Relaxed structures from a DFT study of one Li atom on free-standing pristine monolayer 1T-TiS2

They can include metastable forms and reference structures, such as a clean host or a free molecule. Learned potentials proposed many of the starting structures, and made any amorphous part.

A slab (LiS32Ti16), relaxed in r2SCAN+rVV10:
49
Lattice="13.645 0 0 -6.8225 11.8169 0 0 0 17" pbc="T T F"
S 0.869 2.46 6.44
S 11.077 2.463 6.441
S -0.85 5.415 6.438
S 2.567 5.411 6.447
S 9.377 5.411 6.447
S -2.556 8.368 6.436
S 0.855 8.369 6.438
S 4.273 8.356 6.441
S 7.674 8.358 6.439
S -4.253 11.332 6.439
S -0.851 11.33 6.447
S 2.554 11.333 6.441
S 5.973 11.322 6.437
S 4.276 2.465 6.454
S 7.669 2.465 6.455
S 5.974 5.404 6.454
Ti -0.853 1.511 7.795
Ti 2.592 1.502 7.846
Ti 9.337 1.502 7.842
Ti -2.56 4.446 7.847
Ti 0.852 4.45 7.849
Ti 5.964 7.341 7.848
Ti -4.256 7.383 7.844
Ti -0.857 7.389 7.841
Ti 2.547 7.38 7.849
Ti -5.947 10.322 7.799
Ti -2.554 10.339 7.845
Ti 0.837 10.331 7.848
Ti 4.234 10.328 7.795
Ti 5.966 1.475 7.881
Ti 4.257 4.432 7.881
Ti 7.675 4.439 7.881
S -0.859 3.445 9.25
S 2.557 9.361 9.25
S 0.86 0.503 9.262
S 4.257 0.491 9.271
S 7.672 0.493 9.268
S 11.07 0.501 9.26
S 5.963 3.45 9.283
S 9.38 3.449 9.268
S 2.549 3.451 9.271
S -2.562 6.406 9.261
S 0.844 6.405 9.262
S 4.255 6.408 9.271
S 7.673 6.406 9.27
S 5.965 9.343 9.262
S -4.273 9.36 9.251
S -0.858 9.355 9.261
Li 5.965 11.327 10.564

A slab (LiS32Ti16), relaxed in r2SCAN+rVV10:
49
Lattice="13.645 0 0 -6.8225 11.8169 0 0 0 17" pbc="T T F"
S 0.883 2.473 6.379
S 4.28 2.472 6.427
S 7.663 2.473 6.427
S 11.062 2.476 6.38
S -0.849 5.412 6.421
S 2.579 5.418 6.426
S 5.973 5.414 6.445
S 9.365 5.42 6.427
S -2.562 8.365 6.418
S 0.859 8.366 6.417
S 4.272 8.35 6.426
S 7.675 8.351 6.428
S -4.263 11.323 6.419
S -0.851 11.329 6.418
S 2.563 11.323 6.421
S 5.975 11.291 6.379
Ti -0.852 1.478 7.643
Ti 2.588 1.487 7.808
Ti 5.966 1.476 7.844
Ti 9.341 1.486 7.803
Ti 0.878 4.464 7.81
Ti 11.058 4.46 7.805
Ti -4.264 7.391 7.843
Ti -0.856 7.397 7.817
Ti 2.556 7.39 7.842
Ti -2.557 10.341 7.814
Ti 0.842 10.335 7.816
Ti 4.253 10.305 7.809
Ti 7.68 10.303 7.809
Ti 4.269 4.436 7.859
Ti 7.662 4.44 7.861
Ti 5.964 7.372 7.86
S 0.832 0.505 9.208
S 4.253 0.493 9.238
S 7.676 0.495 9.237
S 11.097 0.503 9.205
S -0.857 3.431 9.206
S 2.543 3.443 9.239
S 9.387 3.443 9.236
S -2.56 6.399 9.237
S 0.843 6.4 9.237
S -4.271 9.364 9.239
S -0.858 9.358 9.233
S 2.553 9.363 9.237
S 5.964 9.37 9.238
S 5.964 3.445 9.264
S 4.253 6.407 9.265
S 7.673 6.405 9.265
Li 12.783 1.482 10.621

A slab (LiS32Ti16), relaxed in r2SCAN+rVV10:
49
Lattice="13.645 0 0 -6.8225 11.8169 0 0 0 17" pbc="T T F"
S 0.807 2.482 6.441
S 4.244 2.481 6.44
S -0.89 5.431 6.447
S 2.529 5.435 6.438
S 5.946 5.432 6.447
S -2.596 8.377 6.44
S 0.819 8.389 6.437
S 4.23 8.388 6.438
S 7.648 8.377 6.441
S -4.293 11.342 6.437
S 2.528 11.35 6.448
S -0.876 11.351 6.44
S 5.932 11.352 6.44
S 7.651 2.484 6.455
S 11.044 2.485 6.456
S 9.352 5.425 6.455
Ti 2.527 1.533 7.794
Ti 5.977 1.521 7.847
Ti 12.718 1.524 7.844
Ti 0.811 4.469 7.847
Ti -0.876 7.404 7.845
Ti 2.526 7.406 7.841
Ti 5.928 7.398 7.849
Ti 9.347 7.365 7.848
Ti -2.579 10.348 7.799
Ti 7.6 10.347 7.796
Ti 0.815 10.354 7.846
Ti 4.205 10.352 7.848
Ti 9.346 1.494 7.882
Ti 4.225 4.466 7.851
Ti 7.631 4.455 7.882
Ti 11.046 4.458 7.881
S 2.52 3.464 9.25
S 0.801 0.521 9.26
S 4.234 0.522 9.262
S 7.632 0.511 9.271
S 11.047 0.512 9.269
S -0.887 3.469 9.269
S 5.927 3.471 9.271
S 9.342 3.471 9.283
S -2.597 6.427 9.271
S 0.813 6.425 9.261
S 4.219 6.426 9.263
S 7.631 6.428 9.272
S -4.301 9.363 9.263
S -0.894 9.379 9.252
S 2.52 9.375 9.261
S 5.936 9.381 9.25
Li -4.305 11.346 10.563
